Relaxed structures: Zn0.4375Cd0.5625Se/Hg0.25Mg0.75Se on Zn0.375Cd0.625Se(001)

Each layer is strained to the substrate's lattice, and an alloy is one quasirandom cell.

Bulk Hg0.25Mg0.75Se, strained in its (001) plane (4 Hg, 12 Mg and 16 Se atoms), relaxed in r2SCAN+rVV10:
32
Lattice="8.4004 0 0 0 8.4004 0 0 0 12.1076" pbc="T T T"
Mg 4.234 4.222 0.746
Mg 4.228 8.389 0.74
Hg 8.327 8.391 0.73
Mg 8.37 4.219 0.752
Se 2.136 0.002 2.211
Se 2.102 4.189 2.159
Se 6.303 4.202 2.278
Se 6.213 8.397 2.358
Hg 2.104 2.109 3.834
Mg 6.301 2.124 3.795
Hg 2.102 6.28 3.807
Mg 6.302 6.275 3.791
Se 4.278 6.291 5.345
Se 8.33 6.292 5.348
Se 4.278 2.105 5.372
Se 8.328 2.105 5.37
Mg 4.218 4.213 6.82
Mg 8.386 4.209 6.839
Mg 4.223 8.384 6.81
Mg 8.384 8.387 6.82
Se 6.293 4.202 8.33
Se 2.112 4.287 8.265
Se 2.108 8.321 8.263
Se 6.3 8.396 8.33
Hg 2.149 2.102 9.809
Mg 6.295 2.1 9.797
Mg 6.273 6.3 9.81
Mg 2.108 6.304 9.857
Se 8.345 2.173 11.319
Se 8.377 6.228 11.273
Se 4.207 6.305 11.343
Se 4.295 2.103 11.398

A superlattice of the two layers (14 Cd, 7 Hg, 17 Mg, 48 Se and 10 Zn atoms), relaxed in r2SCAN:
96
Lattice="8.4004 0 0 0 8.4004 0 0 0 35.7361" pbc="T T T"
Zn 0.001 0.028 0.657
Cd 4.174 0.019 0.66
Zn -0.001 4.17 0.69
Cd 4.17 4.174 0.755
Se 6.404 0.001 2.067
Se 1.979 0.101 2.119
Se 6.423 4.198 2.136
Se 1.953 4.092 2.189
Zn 2.024 2.068 3.6
Cd 2.035 6.323 3.626
Cd 6.347 2.071 3.682
Cd 6.368 6.329 3.676
Se 4.052 2.092 4.999
Se 4.188 6.298 5.147
Se 0.132 1.982 5.165
Se 0.017 6.422 5.315
Cd 4.147 0.045 6.677
Zn 0.051 0.051 6.684
Cd 4.134 4.145 6.667
Cd 0.042 4.155 6.652
Se 6.419 0.127 8.06
Se 1.977 0.003 8.204
Se 6.304 4.089 8.17
Se 2.073 4.202 8.311
Zn 6.379 2.076 9.549
Zn 2.04 2.074 9.566
Zn 2.032 6.331 9.577
Cd 6.387 6.34 9.561
Se 4.208 2.055 10.746
Se 4.092 6.337 10.876
Se 0.01 2.092 10.993
Se 0.13 6.313 11.129
Cd 4.148 4.151 12.325
Cd 4.148 0.048 12.431
Zn 0.051 0.05 12.417
Zn 0.052 4.156 12.39
Se 6.392 4.195 13.713
Se 6.413 0.008 13.777
Se 1.986 0.128 13.941
Se 2.01 4.073 13.883
Cd 6.312 2.122 15.337
Cd 2.075 6.284 15.344
Cd 6.327 6.28 15.314
Zn 2.068 2.118 15.384
Se 4.097 2.111 16.8
Se 0.086 2.195 16.83
Se 8.385 6.222 16.936
Se 4.215 6.294 16.896
Mg 4.196 0.026 18.299
Mg 4.211 4.177 18.333
Hg 8.349 0.045 18.386
Mg 8.39 4.176 18.437
Se 2.166 0.009 19.844
Se 2.126 4.186 19.807
Se 6.179 0.022 19.922
Se 6.276 4.17 19.868
Mg 6.297 6.283 21.333
Mg 6.294 2.112 21.393
Hg 2.12 6.289 21.438
Hg 2.122 2.105 21.472
Se 4.313 6.296 22.943
Se 8.307 6.299 22.921
Se 4.3 2.102 22.99
Se 8.318 2.1 22.962
Mg 4.227 4.214 24.411
Mg 8.379 4.212 24.409
Mg 4.232 8.385 24.411
Mg 8.382 8.388 24.406
Se 2.109 4.29 25.824
Se 2.109 8.323 25.834
Se 6.296 4.202 25.904
Se 6.305 8.391 25.912
Hg 2.15 2.108 27.377
Mg 6.282 2.098 27.352
Mg 2.128 6.303 27.409
Mg 6.277 6.294 27.375
Se 8.388 6.216 28.797
Se 8.332 2.171 28.857
Se 4.217 6.298 28.899
Se 4.3 2.099 28.966
Mg 4.257 4.221 30.41
Mg 8.372 4.217 30.378
Mg 4.239 8.377 30.4
Hg 8.328 8.378 30.351
Se 2.093 4.206 31.765
Se 2.126 8.385 31.836
Se 6.339 4.221 31.926
Se 6.238 8.372 32.008
Hg 2.04 2.117 33.415
Mg 6.354 2.12 33.389
Hg 2.034 6.271 33.446
Mg 6.364 6.271 33.467
Se 4.27 2.129 34.845
Se 4.254 6.266 34.901
Se 8.334 2.11 35.038
Se 8.362 6.287 35.105
